Relaxed structures from a DFT study of a free-standing (100) film of 8 cation layers cut from tetragonal (P42/nmc) HfO2; indexed on a 3.6 × 3.6 × 5.2 Å cell, with 2 H2O taken up on each face per 37 Å² cell

They can include metastable forms, forms that only their symmetry keeps from distorting, and reference structures, such as a clean host or a free molecule. Many lattices were held, and may come from another functional. Learned potentials proposed many of the starting structures, and made any amorphous part.

A film (8 H, 16 Hf and 36 O atoms), relaxed in r2SCAN+rVV10:
60
Lattice="5.1571 0 0 0 7.1306 0 0 0 31.5" pbc="T T F"
H 2.793 0.085 6.991
H 1.405 3.789 7.048
O 2.199 4.073 7.509
H 2.246 5.1 7.466
O 2.402 6.651 7.661
H 4.43 5.136 8.56
O 1.02 1.88 9.349
O 4.038 4.848 9.387
O 3.505 1.817 9.467
Hf 2.169 0.201 9.614
Hf 2.261 3.541 9.708
O 1.392 5.408 9.767
Hf 4.805 1.819 11.015
O 3.501 6.982 11.153
O 0.875 0.176 11.308
Hf 5.057 5.367 11.268
O 0.891 3.461 11.35
O 3.478 3.61 11.353
O 1.434 5.39 12.94
O 4.132 1.668 12.978
Hf 2.567 0.014 13.113
O 4.022 5.379 13.109
Hf 2.464 3.602 13.161
O 1.604 1.781 13.305
Hf 5.154 1.764 14.775
O 0.994 3.634 14.812
Hf 5.11 5.386 14.842
O 3.608 0.032 14.873
O 3.612 3.504 14.851
O 1.051 7.084 14.895
O 1.558 1.846 16.604
O 4.119 5.37 16.623
O 4.125 1.737 16.651
Hf 2.635 3.571 16.661
O 1.549 5.29 16.697
Hf 2.58 7.123 16.724
O 0.981 0.02 18.195
Hf 0.092 1.814 18.325
O 3.721 3.611 18.392
Hf 0.048 5.355 18.399
O 3.62 7.009 18.519
O 1.155 3.568 18.561
O 4.26 1.826 20.142
O 1.7 1.666 20.169
Hf 2.685 3.57 20.233
O 1.689 5.517 20.161
O 4.229 5.19 20.357
Hf 2.937 0.023 20.479
O 1.197 3.624 21.732
Hf 0.328 1.748 21.789
Hf 0.41 5.539 21.886
O 4.239 0.033 22.026
O 3.706 3.044 22.114
O 1.568 0.072 22.151
H 3.346 3.364 22.944
O 0.152 4.855 23.833
O 0.403 2.277 23.988
H 0.343 3.301 24.034
H 1.209 2.004 24.437
H 4.935 5.424 24.509

A film (8 H, 16 Hf and 36 O atoms), relaxed in r2SCAN+rVV10:
60
Lattice="5.1571 0 0 0 7.1306 0 0 0 31.6" pbc="T T F"
H 2.801 0.08 7.008
H 1.382 3.789 7.08
O 2.185 4.064 7.532
H 2.242 5.089 7.487
O 2.425 6.643 7.684
H 4.41 5.143 8.577
O 1.02 1.86 9.37
O 4.037 4.836 9.406
O 3.506 1.817 9.492
Hf 2.176 0.194 9.634
Hf 2.259 3.533 9.731
O 1.392 5.409 9.789
Hf 4.807 1.81 11.04
O 3.513 6.977 11.165
Hf 5.059 5.356 11.286
O 0.896 0.172 11.357
O 0.887 3.453 11.352
O 3.483 3.61 11.376
O 4.126 1.666 13
O 1.433 5.355 12.959
Hf 2.54 0.009 13.119
O 4.024 5.393 13.126
Hf 2.495 3.6 13.194
O 1.609 1.804 13.323
Hf 0.008 1.779 14.793
O 1.039 7.077 14.824
O 3.625 0.021 14.892
O 3.619 3.524 14.869
O 1.028 3.632 14.91
Hf 5.109 5.358 14.857
O 1.535 1.742 16.62
O 4.136 1.806 16.64
Hf 2.633 0.043 16.674
Hf 2.585 3.551 16.74
O 4.131 5.295 16.666
O 1.594 5.419 16.701
O 0.974 3.57 18.21
O 3.714 0.034 18.416
Hf 0.014 1.806 18.402
Hf 0.122 5.392 18.352
O 3.597 3.438 18.532
O 1.144 0.049 18.566
Hf 2.669 0.035 20.241
O 1.701 1.954 20.204
O 1.703 5.259 20.162
O 4.277 5.363 20.156
O 4.232 1.658 20.365
Hf 2.938 3.605 20.505
O 1.176 0.065 21.769
Hf 0.324 5.327 21.803
Hf 0.397 1.988 21.906
O 4.222 3.615 22.081
O 1.553 3.656 22.138
O 3.679 6.64 22.096
H 3.207 6.856 22.903
O 0.133 1.322 23.859
O 0.431 5.892 23.989
H 0.287 6.912 24.035
H 4.841 1.87 24.506
H 4.965 5.475 24.592

A film (8 H, 16 Hf and 36 O atoms), relaxed in r2SCAN+rVV10:
60
Lattice="5.1571 0 0 0 7.1306 0 0 0 31.5" pbc="T T F"
H 2.477 0.757 7.023
H 2.578 4.308 7.019
O 2.683 3.544 7.593
O 2.524 7.113 7.589
H 4.419 1.785 8.572
H 4.428 5.402 8.582
O 3.908 1.763 9.39
O 3.915 5.411 9.398
Hf 2.366 3.548 9.546
O 1.34 1.789 9.595
O 1.345 5.315 9.591
Hf 2.349 7.114 9.56
Hf 5.072 1.774 11.225
O 3.566 3.577 11.221
Hf 5.077 5.336 11.231
O 3.553 0.022 11.258
O 0.94 7.123 11.299
O 0.957 3.558 11.364
O 4.063 1.813 13.045
O 4.064 5.334 13.046
Hf 2.546 0 13.083
O 1.489 1.758 13.055
Hf 2.521 3.561 13.066
O 1.495 5.368 13.051
O 3.596 0.01 14.829
Hf 5.133 1.776 14.801
O 1.014 3.567 14.77
O 3.607 3.561 14.842
Hf 5.14 5.357 14.801
O 1.027 0.002 14.876
O 4.11 1.736 16.624
O 1.554 1.853 16.612
Hf 2.62 3.588 16.621
O 1.525 5.293 16.621
O 4.113 5.387 16.598
Hf 2.567 7.119 16.685
O 0.959 0.012 18.158
Hf 0.084 1.817 18.31
O 3.695 3.613 18.361
Hf 0.011 5.362 18.372
O 1.126 3.589 18.537
O 3.592 7.018 18.493
O 1.664 1.673 20.129
O 4.231 1.833 20.115
O 1.665 5.527 20.143
Hf 2.655 3.58 20.199
O 4.202 5.198 20.327
Hf 2.908 0.033 20.451
O 1.163 3.63 21.7
Hf 0.296 1.758 21.762
Hf 0.383 5.549 21.858
O 4.208 0.039 21.999
O 1.537 0.088 22.123
O 3.672 3.053 22.085
H 3.303 3.365 22.914
O 0.132 4.864 23.806
O 0.368 2.287 23.961
H 0.311 3.312 24.005
H 1.173 2.012 24.411
H 4.91 5.431 24.481
